Relaxed structures from a DFT study of adsorbed atomic O on the (0001) surface of Ru (P63/mmc); unreconstructed, on the vicinal (01-19) surface with terraces 10.5 Å wide on average, between A and B steps in turn, one O per 8.1 Å of step

They can include metastable forms, forms that only their symmetry keeps from distorting, and reference structures, such as a clean host or a free molecule. Many lattices were held, and may come from another functional.

A slab (1 O and 138 Ru atoms), relaxed in PBEsol with the first 69 atoms held:
139
Lattice="8.0601 0 0 4.0301 21.3647 0 0 0 24.2" pbc="T T F"
Ru 2.687 12.112 5.488
Ru 5.373 12.112 5.488
Ru 8.06 12.112 5.488
Ru 1.343 1.81 5.565
Ru 4.03 1.81 5.565
Ru 6.717 1.81 5.565
Ru 4.03 14.392 5.949
Ru 6.717 14.392 5.949
Ru 9.403 14.392 5.949
Ru 2.687 4.09 6.026
Ru 5.373 4.09 6.026
Ru 8.06 4.09 6.026
Ru 5.373 16.673 6.41
Ru 8.06 16.673 6.41
Ru 10.747 16.673 6.41
Ru 1.343 6.371 6.487
Ru 4.03 6.371 6.487
Ru 6.717 6.371 6.487
Ru 2.687 8.651 6.949
Ru 5.373 8.651 6.949
Ru 8.06 8.651 6.949
Ru 4.03 18.954 6.872
Ru 6.717 18.954 6.872
Ru 9.403 18.954 6.872
Ru 5.373 21.234 7.333
Ru 8.06 21.234 7.333
Ru 10.747 21.234 7.333
Ru 4.03 10.932 7.41
Ru 6.717 10.932 7.41
Ru 9.403 10.932 7.41
Ru 2.687 2.15 7.794
Ru 5.373 2.15 7.794
Ru 8.06 2.15 7.794
Ru 2.687 13.213 7.871
Ru 5.373 13.213 7.871
Ru 8.06 13.213 7.871
Ru 1.343 4.431 8.255
Ru 4.03 4.431 8.255
Ru 6.717 4.431 8.255
Ru 4.03 15.493 8.332
Ru 6.717 15.493 8.332
Ru 9.403 15.493 8.332
Ru 2.687 6.711 8.717
Ru 5.373 6.711 8.717
Ru 8.06 6.711 8.717
Ru 5.373 17.774 8.793
Ru 8.06 17.774 8.793
Ru 10.747 17.774 8.793
Ru 4.03 8.992 9.178
Ru 6.717 8.992 9.178
Ru 9.403 8.992 9.178
Ru 4.03 20.054 9.255
Ru 6.717 20.054 9.255
Ru 9.403 20.054 9.255
Ru 2.687 11.272 9.639
Ru 5.373 11.272 9.639
Ru 8.06 11.272 9.639
Ru 1.343 0.97 9.716
Ru 4.03 0.97 9.716
Ru 6.717 0.97 9.716
Ru 4.03 13.553 10.1
Ru 6.717 13.553 10.1
Ru 9.403 13.553 10.1
Ru 2.687 3.251 10.177
Ru 5.373 3.251 10.177
Ru 8.06 3.251 10.177
Ru 5.373 15.834 10.562
Ru 8.06 15.834 10.562
Ru 10.747 15.834 10.562
Ru 1.342 5.53 10.648
Ru 4.032 5.53 10.648
Ru 6.717 5.53 10.627
Ru 4.029 18.12 11.009
Ru 6.717 18.118 11.009
Ru 9.405 18.12 11.009
Ru 2.687 7.822 11.09
Ru 5.371 7.823 11.088
Ru 8.062 7.823 11.088
Ru 5.373 20.417 11.495
Ru 8.061 20.417 11.495
Ru 10.747 20.406 11.492
Ru 4.03 10.115 11.558
Ru 6.717 10.117 11.554
Ru 9.403 10.115 11.558
Ru 2.687 1.304 11.951
Ru 5.366 1.308 11.964
Ru 8.067 1.308 11.964
Ru 2.687 12.382 12.036
Ru 5.372 12.38 12.036
Ru 8.061 12.38 12.036
Ru 1.343 3.586 12.425
Ru 4.03 3.586 12.425
Ru 6.717 3.593 12.426
Ru 4.03 14.653 12.513
Ru 6.717 14.655 12.513
Ru 9.403 14.653 12.513
Ru 2.687 5.868 12.875
Ru 5.382 5.872 12.862
Ru 8.051 5.872 12.862
Ru 5.373 16.927 12.942
Ru 8.06 16.927 12.942
Ru 10.747 16.925 12.944
Ru 4.035 8.139 13.32
Ru 6.717 8.146 13.318
Ru 9.399 8.139 13.32
Ru 4.036 19.213 13.396
Ru 6.717 19.216 13.396
Ru 9.398 19.213 13.396
Ru 2.687 10.471 13.824
Ru 5.378 10.467 13.824
Ru 8.055 10.467 13.824
Ru 1.346 0.16 13.87
Ru 4.028 0.16 13.87
Ru 6.717 0.169 13.883
Ru 4.03 12.738 14.205
Ru 6.717 12.741 14.203
Ru 9.403 12.738 14.205
Ru 5.423 2.401 14.26
Ru 8.01 2.401 14.26
Ru 2.687 2.453 14.333
Ru 5.375 14.996 14.648
Ru 8.059 14.996 14.648
Ru 6.717 4.692 14.71
Ru 10.747 14.995 14.652
Ru 1.368 4.656 14.779
Ru 4.005 4.656 14.779
Ru 4.029 17.309 15.096
Ru 6.717 17.306 15.096
Ru 9.404 17.309 15.096
Ru 5.365 7.009 15.153
Ru 8.068 7.009 15.153
Ru 2.687 7.053 15.165
Ru 5.373 19.463 15.499
Ru 8.06 19.463 15.499
Ru 10.747 19.465 15.496
Ru 4.036 9.174 15.58
Ru 6.717 9.158 15.583
Ru 9.397 9.174 15.58
O 2.687 3.685 15.953

A slab (1 O and 138 Ru atoms), relaxed in PBEsol with the first 69 atoms held:
139
Lattice="8.0601 0 0 4.0301 21.3647 0 0 0 24.2" pbc="T T F"
Ru 2.687 12.112 5.488
Ru 5.373 12.112 5.488
Ru 8.06 12.112 5.488
Ru 1.343 1.81 5.565
Ru 4.03 1.81 5.565
Ru 6.717 1.81 5.565
Ru 4.03 14.392 5.949
Ru 6.717 14.392 5.949
Ru 9.403 14.392 5.949
Ru 2.687 4.09 6.026
Ru 5.373 4.09 6.026
Ru 8.06 4.09 6.026
Ru 5.373 16.673 6.41
Ru 8.06 16.673 6.41
Ru 10.747 16.673 6.41
Ru 1.343 6.371 6.487
Ru 4.03 6.371 6.487
Ru 6.717 6.371 6.487
Ru 2.687 8.651 6.949
Ru 5.373 8.651 6.949
Ru 8.06 8.651 6.949
Ru 4.03 18.954 6.872
Ru 6.717 18.954 6.872
Ru 9.403 18.954 6.872
Ru 5.373 21.234 7.333
Ru 8.06 21.234 7.333
Ru 10.747 21.234 7.333
Ru 4.03 10.932 7.41
Ru 6.717 10.932 7.41
Ru 9.403 10.932 7.41
Ru 2.687 2.15 7.794
Ru 5.373 2.15 7.794
Ru 8.06 2.15 7.794
Ru 2.687 13.213 7.871
Ru 5.373 13.213 7.871
Ru 8.06 13.213 7.871
Ru 1.343 4.431 8.255
Ru 4.03 4.431 8.255
Ru 6.717 4.431 8.255
Ru 4.03 15.493 8.332
Ru 6.717 15.493 8.332
Ru 9.403 15.493 8.332
Ru 2.687 6.711 8.717
Ru 5.373 6.711 8.717
Ru 8.06 6.711 8.717
Ru 5.373 17.774 8.793
Ru 8.06 17.774 8.793
Ru 10.747 17.774 8.793
Ru 4.03 8.992 9.178
Ru 6.717 8.992 9.178
Ru 9.403 8.992 9.178
Ru 4.03 20.054 9.255
Ru 6.717 20.054 9.255
Ru 9.403 20.054 9.255
Ru 2.687 11.272 9.639
Ru 5.373 11.272 9.639
Ru 8.06 11.272 9.639
Ru 1.343 0.97 9.716
Ru 4.03 0.97 9.716
Ru 6.717 0.97 9.716
Ru 4.03 13.553 10.1
Ru 6.717 13.553 10.1
Ru 9.403 13.553 10.1
Ru 2.687 3.251 10.177
Ru 5.373 3.251 10.177
Ru 8.06 3.251 10.177
Ru 5.373 15.834 10.562
Ru 8.06 15.834 10.562
Ru 10.747 15.834 10.562
Ru 1.343 5.53 10.637
Ru 4.029 5.528 10.636
Ru 6.717 5.528 10.636
Ru 4.028 18.116 11.013
Ru 6.719 18.116 11.013
Ru 9.403 18.127 11.005
Ru 2.686 7.818 11.092
Ru 5.373 7.823 11.09
Ru 8.061 7.818 11.092
Ru 5.373 20.413 11.493
Ru 8.057 20.417 11.491
Ru 10.75 20.417 11.491
Ru 4.028 10.109 11.556
Ru 6.718 10.109 11.556
Ru 9.403 10.112 11.555
Ru 2.684 1.314 11.965
Ru 5.373 1.311 11.963
Ru 8.062 1.314 11.965
Ru 5.373 12.369 12.035
Ru 2.675 12.377 12.055
Ru 8.072 12.377 12.055
Ru 1.343 3.587 12.425
Ru 4.028 3.587 12.425
Ru 6.718 3.587 12.425
Ru 4.019 14.658 12.531
Ru 6.728 14.658 12.531
Ru 9.403 14.662 12.467
Ru 2.687 5.861 12.877
Ru 5.373 5.86 12.874
Ru 8.06 5.861 12.877
Ru 5.373 16.927 12.937
Ru 8.061 16.916 12.955
Ru 10.746 16.916 12.955
Ru 4.033 8.126 13.316
Ru 6.714 8.126 13.316
Ru 9.403 8.134 13.322
Ru 4.035 19.22 13.393
Ru 6.712 19.22 13.393
Ru 9.403 19.238 13.393
Ru 2.686 10.469 13.821
Ru 5.373 10.451 13.817
Ru 8.061 10.469 13.821
Ru 1.343 0.162 13.883
Ru 4.031 0.163 13.877
Ru 6.716 0.163 13.877
Ru 4.083 12.703 14.186
Ru 6.664 12.703 14.186
Ru 2.685 2.431 14.271
Ru 5.373 2.428 14.268
Ru 8.062 2.431 14.271
Ru 9.403 12.624 14.256
Ru 1.343 4.692 14.728
Ru 4.03 4.687 14.726
Ru 6.717 4.687 14.726
Ru 5.373 14.995 14.661
Ru 7.993 15.044 14.717
Ru 10.814 15.044 14.717
Ru 4.021 17.294 15.096
Ru 6.725 17.294 15.096
Ru 9.403 17.397 15.097
Ru 2.686 7.012 15.163
Ru 5.373 7.006 15.163
Ru 8.06 7.012 15.163
Ru 5.373 19.473 15.502
Ru 8.036 19.489 15.498
Ru 10.771 19.489 15.498
Ru 4.03 9.163 15.579
Ru 6.717 9.163 15.579
Ru 9.403 9.172 15.583
O 9.403 14.022 15.655

A slab (1 O and 138 Ru atoms), relaxed in PBEsol with the first 69 atoms held:
139
Lattice="8.0601 0 0 4.0301 21.3647 0 0 0 24.2" pbc="T T F"
Ru 2.687 12.112 5.488
Ru 5.373 12.112 5.488
Ru 8.06 12.112 5.488
Ru 1.343 1.81 5.565
Ru 4.03 1.81 5.565
Ru 6.717 1.81 5.565
Ru 4.03 14.392 5.949
Ru 6.717 14.392 5.949
Ru 9.403 14.392 5.949
Ru 2.687 4.09 6.026
Ru 5.373 4.09 6.026
Ru 8.06 4.09 6.026
Ru 5.373 16.673 6.41
Ru 8.06 16.673 6.41
Ru 10.747 16.673 6.41
Ru 1.343 6.371 6.487
Ru 4.03 6.371 6.487
Ru 6.717 6.371 6.487
Ru 2.687 8.651 6.949
Ru 5.373 8.651 6.949
Ru 8.06 8.651 6.949
Ru 4.03 18.954 6.872
Ru 6.717 18.954 6.872
Ru 9.403 18.954 6.872
Ru 5.373 21.234 7.333
Ru 8.06 21.234 7.333
Ru 10.747 21.234 7.333
Ru 4.03 10.932 7.41
Ru 6.717 10.932 7.41
Ru 9.403 10.932 7.41
Ru 2.687 2.15 7.794
Ru 5.373 2.15 7.794
Ru 8.06 2.15 7.794
Ru 2.687 13.213 7.871
Ru 5.373 13.213 7.871
Ru 8.06 13.213 7.871
Ru 1.343 4.431 8.255
Ru 4.03 4.431 8.255
Ru 6.717 4.431 8.255
Ru 4.03 15.493 8.332
Ru 6.717 15.493 8.332
Ru 9.403 15.493 8.332
Ru 2.687 6.711 8.717
Ru 5.373 6.711 8.717
Ru 8.06 6.711 8.717
Ru 5.373 17.774 8.793
Ru 8.06 17.774 8.793
Ru 10.747 17.774 8.793
Ru 4.03 8.992 9.178
Ru 6.717 8.992 9.178
Ru 9.403 8.992 9.178
Ru 4.03 20.054 9.255
Ru 6.717 20.054 9.255
Ru 9.403 20.054 9.255
Ru 2.687 11.272 9.639
Ru 5.373 11.272 9.639
Ru 8.06 11.272 9.639
Ru 1.343 0.97 9.716
Ru 4.03 0.97 9.716
Ru 6.717 0.97 9.716
Ru 4.03 13.553 10.1
Ru 6.717 13.553 10.1
Ru 9.403 13.553 10.1
Ru 2.687 3.251 10.177
Ru 5.373 3.251 10.177
Ru 8.06 3.251 10.177
Ru 5.373 15.834 10.562
Ru 8.06 15.834 10.562
Ru 10.747 15.834 10.562
Ru 1.343 5.534 10.63
Ru 4.028 5.534 10.631
Ru 6.719 5.534 10.631
Ru 4.028 18.125 11.013
Ru 6.719 18.125 11.013
Ru 9.403 18.118 11.009
Ru 2.688 7.82 11.091
Ru 5.373 7.823 11.09
Ru 8.059 7.82 11.091
Ru 5.373 20.402 11.481
Ru 8.049 20.417 11.495
Ru 10.758 20.417 11.495
Ru 4.029 10.115 11.559
Ru 6.718 10.115 11.559
Ru 9.403 10.117 11.559
Ru 2.688 1.313 11.971
Ru 5.373 1.324 11.963
Ru 8.059 1.313 11.971
Ru 2.687 12.379 12.035
Ru 5.373 12.379 12.035
Ru 8.059 12.379 12.035
Ru 1.343 3.592 12.425
Ru 4.037 3.597 12.404
Ru 6.71 3.597 12.404
Ru 4.031 14.654 12.512
Ru 6.716 14.654 12.512
Ru 9.403 14.653 12.512
Ru 2.689 5.862 12.876
Ru 5.373 5.868 12.875
Ru 8.058 5.862 12.876
Ru 5.373 16.927 12.942
Ru 8.06 16.924 12.941
Ru 10.747 16.924 12.941
Ru 4.032 8.142 13.319
Ru 6.715 8.142 13.319
Ru 9.403 8.145 13.317
Ru 4.038 19.226 13.404
Ru 6.709 19.226 13.404
Ru 9.403 19.21 13.389
Ru 2.685 10.466 13.826
Ru 5.373 10.463 13.826
Ru 8.061 10.466 13.826
Ru 4.071 0.133 13.868
Ru 6.676 0.133 13.868
Ru 1.343 0.195 13.979
Ru 4.03 12.737 14.202
Ru 6.717 12.737 14.202
Ru 9.403 12.736 14.204
Ru 2.663 2.401 14.321
Ru 5.373 2.433 14.254
Ru 8.084 2.401 14.321
Ru 5.373 14.994 14.645
Ru 8.059 14.993 14.649
Ru 10.748 14.993 14.649
Ru 1.343 4.744 14.73
Ru 4.028 4.7 14.717
Ru 6.719 4.7 14.717
Ru 4.026 17.296 15.092
Ru 6.721 17.296 15.092
Ru 9.403 17.309 15.092
Ru 2.688 7.012 15.161
Ru 5.373 7.002 15.159
Ru 8.058 7.012 15.161
O 1.343 1.487 15.539
Ru 5.373 19.42 15.521
Ru 8.064 19.454 15.504
Ru 10.743 19.454 15.504
Ru 4.03 9.171 15.584
Ru 6.717 9.171 15.584
Ru 9.403 9.167 15.585

A slab (1 O and 138 Ru atoms), relaxed in PBEsol with the first 69 atoms held:
139
Lattice="8.0601 0 0 4.0301 21.3647 0 0 0 24.2" pbc="T T F"
Ru 2.687 12.112 5.488
Ru 5.373 12.112 5.488
Ru 8.06 12.112 5.488
Ru 1.343 1.81 5.565
Ru 4.03 1.81 5.565
Ru 6.717 1.81 5.565
Ru 4.03 14.392 5.949
Ru 6.717 14.392 5.949
Ru 9.403 14.392 5.949
Ru 2.687 4.09 6.026
Ru 5.373 4.09 6.026
Ru 8.06 4.09 6.026
Ru 5.373 16.673 6.41
Ru 8.06 16.673 6.41
Ru 10.747 16.673 6.41
Ru 1.343 6.371 6.487
Ru 4.03 6.371 6.487
Ru 6.717 6.371 6.487
Ru 2.687 8.651 6.949
Ru 5.373 8.651 6.949
Ru 8.06 8.651 6.949
Ru 4.03 18.954 6.872
Ru 6.717 18.954 6.872
Ru 9.403 18.954 6.872
Ru 5.373 21.234 7.333
Ru 8.06 21.234 7.333
Ru 10.747 21.234 7.333
Ru 4.03 10.932 7.41
Ru 6.717 10.932 7.41
Ru 9.403 10.932 7.41
Ru 2.687 2.15 7.794
Ru 5.373 2.15 7.794
Ru 8.06 2.15 7.794
Ru 2.687 13.213 7.871
Ru 5.373 13.213 7.871
Ru 8.06 13.213 7.871
Ru 1.343 4.431 8.255
Ru 4.03 4.431 8.255
Ru 6.717 4.431 8.255
Ru 4.03 15.493 8.332
Ru 6.717 15.493 8.332
Ru 9.403 15.493 8.332
Ru 2.687 6.711 8.717
Ru 5.373 6.711 8.717
Ru 8.06 6.711 8.717
Ru 5.373 17.774 8.793
Ru 8.06 17.774 8.793
Ru 10.747 17.774 8.793
Ru 4.03 8.992 9.178
Ru 6.717 8.992 9.178
Ru 9.403 8.992 9.178
Ru 4.03 20.054 9.255
Ru 6.717 20.054 9.255
Ru 9.403 20.054 9.255
Ru 2.687 11.272 9.639
Ru 5.373 11.272 9.639
Ru 8.06 11.272 9.639
Ru 1.343 0.97 9.716
Ru 4.03 0.97 9.716
Ru 6.717 0.97 9.716
Ru 4.03 13.553 10.1
Ru 6.717 13.553 10.1
Ru 9.403 13.553 10.1
Ru 2.687 3.251 10.177
Ru 5.373 3.251 10.177
Ru 8.06 3.251 10.177
Ru 5.373 15.834 10.562
Ru 8.06 15.834 10.562
Ru 10.747 15.834 10.562
Ru 1.344 5.532 10.634
Ru 4.029 5.532 10.634
Ru 6.717 5.534 10.633
Ru 4.029 18.122 11.008
Ru 6.717 18.122 11.008
Ru 9.404 18.122 11.008
Ru 2.687 7.819 11.092
Ru 5.371 7.819 11.096
Ru 8.063 7.819 11.096
Ru 5.375 20.416 11.494
Ru 8.059 20.416 11.494
Ru 10.747 20.413 11.491
Ru 4.024 10.112 11.584
Ru 6.717 10.115 11.553
Ru 9.41 10.112 11.584
Ru 2.687 1.311 11.962
Ru 5.373 1.311 11.963
Ru 8.06 1.311 11.963
Ru 2.687 12.396 12.001
Ru 5.366 12.378 12.057
Ru 8.068 12.378 12.057
Ru 1.344 3.584 12.422
Ru 4.029 3.584 12.422
Ru 6.717 3.584 12.423
Ru 4.033 14.646 12.52
Ru 9.401 14.646 12.52
Ru 6.717 14.659 12.503
Ru 2.687 5.858 12.875
Ru 5.376 5.851 12.868
Ru 8.058 5.851 12.868
Ru 5.376 16.937 12.942
Ru 8.057 16.937 12.942
Ru 10.747 16.942 12.943
Ru 4.026 8.145 13.331
Ru 6.717 8.139 13.322
Ru 9.408 8.145 13.331
Ru 4.028 19.217 13.391
Ru 6.717 19.217 13.391
Ru 9.405 19.217 13.391
Ru 2.687 10.414 13.847
Ru 5.4 10.429 13.826
Ru 8.033 10.429 13.826
Ru 1.343 0.17 13.88
Ru 4.03 0.17 13.88
Ru 6.717 0.161 13.882
Ru 6.717 12.754 14.217
Ru 2.687 2.423 14.268
Ru 5.374 2.421 14.271
Ru 8.059 2.421 14.271
Ru 4.104 12.787 14.271
Ru 9.329 12.787 14.271
Ru 5.371 14.993 14.647
Ru 8.063 14.993 14.647
Ru 1.339 4.684 14.722
Ru 4.034 4.684 14.722
Ru 6.717 4.68 14.724
Ru 10.747 15.072 14.651
Ru 4.033 17.318 15.099
Ru 6.717 17.341 15.101
Ru 9.401 17.318 15.099
Ru 2.687 6.985 15.161
Ru 5.373 6.986 15.157
Ru 8.06 6.986 15.157
O 2.687 11.844 15.282
Ru 5.372 19.485 15.493
Ru 8.061 19.485 15.493
Ru 10.747 19.473 15.499
Ru 4.056 9.1 15.624
Ru 6.717 9.128 15.599
Ru 9.377 9.1 15.624

A slab (1 O and 138 Ru atoms), relaxed in PBEsol with the first 69 atoms held:
139
Lattice="8.0601 0 0 4.0301 21.3647 0 0 0 24.2" pbc="T T F"
Ru 2.687 12.112 5.488
Ru 5.373 12.112 5.488
Ru 8.06 12.112 5.488
Ru 1.343 1.81 5.565
Ru 4.03 1.81 5.565
Ru 6.717 1.81 5.565
Ru 4.03 14.392 5.949
Ru 6.717 14.392 5.949
Ru 9.403 14.392 5.949
Ru 2.687 4.09 6.026
Ru 5.373 4.09 6.026
Ru 8.06 4.09 6.026
Ru 5.373 16.673 6.41
Ru 8.06 16.673 6.41
Ru 10.747 16.673 6.41
Ru 1.343 6.371 6.487
Ru 4.03 6.371 6.487
Ru 6.717 6.371 6.487
Ru 2.687 8.651 6.949
Ru 5.373 8.651 6.949
Ru 8.06 8.651 6.949
Ru 4.03 18.954 6.872
Ru 6.717 18.954 6.872
Ru 9.403 18.954 6.872
Ru 5.373 21.234 7.333
Ru 8.06 21.234 7.333
Ru 10.747 21.234 7.333
Ru 4.03 10.932 7.41
Ru 6.717 10.932 7.41
Ru 9.403 10.932 7.41
Ru 2.687 2.15 7.794
Ru 5.373 2.15 7.794
Ru 8.06 2.15 7.794
Ru 2.687 13.213 7.871
Ru 5.373 13.213 7.871
Ru 8.06 13.213 7.871
Ru 1.343 4.431 8.255
Ru 4.03 4.431 8.255
Ru 6.717 4.431 8.255
Ru 4.03 15.493 8.332
Ru 6.717 15.493 8.332
Ru 9.403 15.493 8.332
Ru 2.687 6.711 8.717
Ru 5.373 6.711 8.717
Ru 8.06 6.711 8.717
Ru 5.373 17.774 8.793
Ru 8.06 17.774 8.793
Ru 10.747 17.774 8.793
Ru 4.03 8.992 9.178
Ru 6.717 8.992 9.178
Ru 9.403 8.992 9.178
Ru 4.03 20.054 9.255
Ru 6.717 20.054 9.255
Ru 9.403 20.054 9.255
Ru 2.687 11.272 9.639
Ru 5.373 11.272 9.639
Ru 8.06 11.272 9.639
Ru 1.343 0.97 9.716
Ru 4.03 0.97 9.716
Ru 6.717 0.97 9.716
Ru 4.03 13.553 10.1
Ru 6.717 13.553 10.1
Ru 9.403 13.553 10.1
Ru 2.687 3.251 10.177
Ru 5.373 3.251 10.177
Ru 8.06 3.251 10.177
Ru 5.373 15.834 10.562
Ru 8.06 15.834 10.562
Ru 10.747 15.834 10.562
Ru 1.344 5.528 10.639
Ru 4.03 5.528 10.639
Ru 6.717 5.534 10.636
Ru 4.03 18.122 11.015
Ru 6.717 18.121 11.012
Ru 9.403 18.122 11.015
Ru 2.687 7.821 11.094
Ru 5.372 7.823 11.093
Ru 8.061 7.823 11.093
Ru 5.376 20.418 11.52
Ru 8.058 20.418 11.52
Ru 10.747 20.42 11.484
Ru 4.03 10.113 11.557
Ru 6.717 10.113 11.556
Ru 9.404 10.113 11.557
Ru 2.687 1.326 11.93
Ru 5.367 1.305 11.98
Ru 8.066 1.305 11.98
Ru 2.687 12.377 12.033
Ru 5.371 12.377 12.032
Ru 8.062 12.377 12.032
Ru 1.35 3.589 12.435
Ru 4.023 3.589 12.435
Ru 6.717 3.6 12.422
Ru 4.029 14.646 12.508
Ru 6.717 14.649 12.508
Ru 9.405 14.646 12.508
Ru 2.687 5.869 12.87
Ru 5.374 5.876 12.873
Ru 8.059 5.876 12.873
Ru 5.371 16.919 12.94
Ru 8.063 16.919 12.94
Ru 10.747 16.907 12.94
Ru 4.03 8.144 13.323
Ru 6.717 8.146 13.32
Ru 9.403 8.144 13.323
Ru 4.041 19.22 13.411
Ru 6.717 19.188 13.422
Ru 9.392 19.22 13.411
Ru 2.687 10.464 13.821
Ru 5.371 10.467 13.821
Ru 8.063 10.467 13.821
Ru 1.29 0.12 13.912
Ru 4.084 0.12 13.912
Ru 6.717 0.164 13.884
Ru 4.031 12.729 14.203
Ru 6.717 12.73 14.198
Ru 9.402 12.729 14.203
Ru 5.424 2.464 14.265
Ru 8.01 2.464 14.265
Ru 2.687 2.531 14.351
Ru 5.372 14.978 14.643
Ru 8.062 14.978 14.643
Ru 10.747 14.973 14.645
Ru 1.346 4.693 14.728
Ru 4.027 4.693 14.728
Ru 6.717 4.712 14.725
Ru 6.717 17.246 15.095
Ru 4.025 17.29 15.091
Ru 9.408 17.29 15.091
O 2.687 0.755 15.197
Ru 2.687 7.019 15.165
Ru 5.376 7.033 15.167
Ru 8.057 7.033 15.167
Ru 5.361 19.371 15.543
Ru 8.072 19.371 15.543
Ru 10.747 19.449 15.508
Ru 4.031 9.174 15.587
Ru 6.717 9.18 15.583
Ru 9.403 9.174 15.587

A slab (1 O and 138 Ru atoms), relaxed in PBEsol with the first 69 atoms held:
139
Lattice="8.0601 0 0 4.0301 21.3647 0 0 0 24.2" pbc="T T F"
Ru 2.687 12.112 5.488
Ru 5.373 12.112 5.488
Ru 8.06 12.112 5.488
Ru 1.343 1.81 5.565
Ru 4.03 1.81 5.565
Ru 6.717 1.81 5.565
Ru 4.03 14.392 5.949
Ru 6.717 14.392 5.949
Ru 9.403 14.392 5.949
Ru 2.687 4.09 6.026
Ru 5.373 4.09 6.026
Ru 8.06 4.09 6.026
Ru 5.373 16.673 6.41
Ru 8.06 16.673 6.41
Ru 10.747 16.673 6.41
Ru 1.343 6.371 6.487
Ru 4.03 6.371 6.487
Ru 6.717 6.371 6.487
Ru 2.687 8.651 6.949
Ru 5.373 8.651 6.949
Ru 8.06 8.651 6.949
Ru 4.03 18.954 6.872
Ru 6.717 18.954 6.872
Ru 9.403 18.954 6.872
Ru 5.373 21.234 7.333
Ru 8.06 21.234 7.333
Ru 10.747 21.234 7.333
Ru 4.03 10.932 7.41
Ru 6.717 10.932 7.41
Ru 9.403 10.932 7.41
Ru 2.687 2.15 7.794
Ru 5.373 2.15 7.794
Ru 8.06 2.15 7.794
Ru 2.687 13.213 7.871
Ru 5.373 13.213 7.871
Ru 8.06 13.213 7.871
Ru 1.343 4.431 8.255
Ru 4.03 4.431 8.255
Ru 6.717 4.431 8.255
Ru 4.03 15.493 8.332
Ru 6.717 15.493 8.332
Ru 9.403 15.493 8.332
Ru 2.687 6.711 8.717
Ru 5.373 6.711 8.717
Ru 8.06 6.711 8.717
Ru 5.373 17.774 8.793
Ru 8.06 17.774 8.793
Ru 10.747 17.774 8.793
Ru 4.03 8.992 9.178
Ru 6.717 8.992 9.178
Ru 9.403 8.992 9.178
Ru 4.03 20.054 9.255
Ru 6.717 20.054 9.255
Ru 9.403 20.054 9.255
Ru 2.687 11.272 9.639
Ru 5.373 11.272 9.639
Ru 8.06 11.272 9.639
Ru 1.343 0.97 9.716
Ru 4.03 0.97 9.716
Ru 6.717 0.97 9.716
Ru 4.03 13.553 10.1
Ru 6.717 13.553 10.1
Ru 9.403 13.553 10.1
Ru 2.687 3.251 10.177
Ru 5.373 3.251 10.177
Ru 8.06 3.251 10.177
Ru 5.373 15.834 10.562
Ru 8.06 15.834 10.562
Ru 10.747 15.834 10.562
Ru 1.345 5.531 10.644
Ru 4.03 5.53 10.622
Ru 6.715 5.531 10.644
Ru 4.03 18.118 11.008
Ru 6.717 18.12 11.009
Ru 9.403 18.12 11.009
Ru 2.687 7.82 11.09
Ru 5.373 7.82 11.09
Ru 8.06 7.822 11.105
Ru 6.72 10.117 11.548
Ru 9.401 10.117 11.548
Ru 5.372 20.41 11.493
Ru 8.06 20.415 11.495
Ru 10.748 20.41 11.493
Ru 4.03 10.111 11.561
Ru 2.687 1.31 11.964
Ru 5.373 1.31 11.964
Ru 8.06 1.312 11.96
Ru 2.691 12.379 12.037
Ru 5.369 12.379 12.037
Ru 8.06 12.378 12.032
Ru 1.341 3.58 12.425
Ru 4.03 3.579 12.423
Ru 6.719 3.58 12.425
Ru 4.03 14.652 12.517
Ru 6.717 14.654 12.512
Ru 9.403 14.654 12.512
Ru 2.685 5.873 12.895
Ru 5.375 5.873 12.895
Ru 8.06 5.87 12.873
Ru 5.373 16.925 12.943
Ru 8.06 16.925 12.942
Ru 10.747 16.925 12.943
Ru 4.03 8.122 13.288
Ru 6.704 8.128 13.333
Ru 9.416 8.128 13.333
Ru 4.03 19.209 13.394
Ru 6.718 19.211 13.395
Ru 9.402 19.211 13.395
Ru 2.684 10.485 13.831
Ru 5.376 10.485 13.831
Ru 8.06 10.484 13.833
Ru 1.34 0.158 13.88
Ru 4.03 0.158 13.877
Ru 6.72 0.158 13.88
Ru 4.03 12.738 14.207
Ru 6.718 12.737 14.2
Ru 9.403 12.737 14.2
Ru 2.677 2.421 14.27
Ru 5.383 2.421 14.27
Ru 8.06 2.398 14.266
Ru 8.06 14.998 14.65
Ru 4.03 4.634 14.709
Ru 1.345 4.702 14.732
Ru 6.715 4.702 14.732
Ru 5.375 15 14.652
Ru 10.746 15 14.652
Ru 4.03 17.306 15.097
Ru 6.717 17.307 15.097
Ru 9.403 17.307 15.097
Ru 2.624 6.918 15.225
Ru 5.436 6.918 15.225
Ru 8.06 7.02 15.181
Ru 4.03 9.231 15.535
Ru 5.374 19.464 15.496
Ru 8.06 19.461 15.498
Ru 10.746 19.464 15.496
Ru 6.772 9.218 15.574
Ru 9.348 9.218 15.574
O 4.03 7.486 16.513
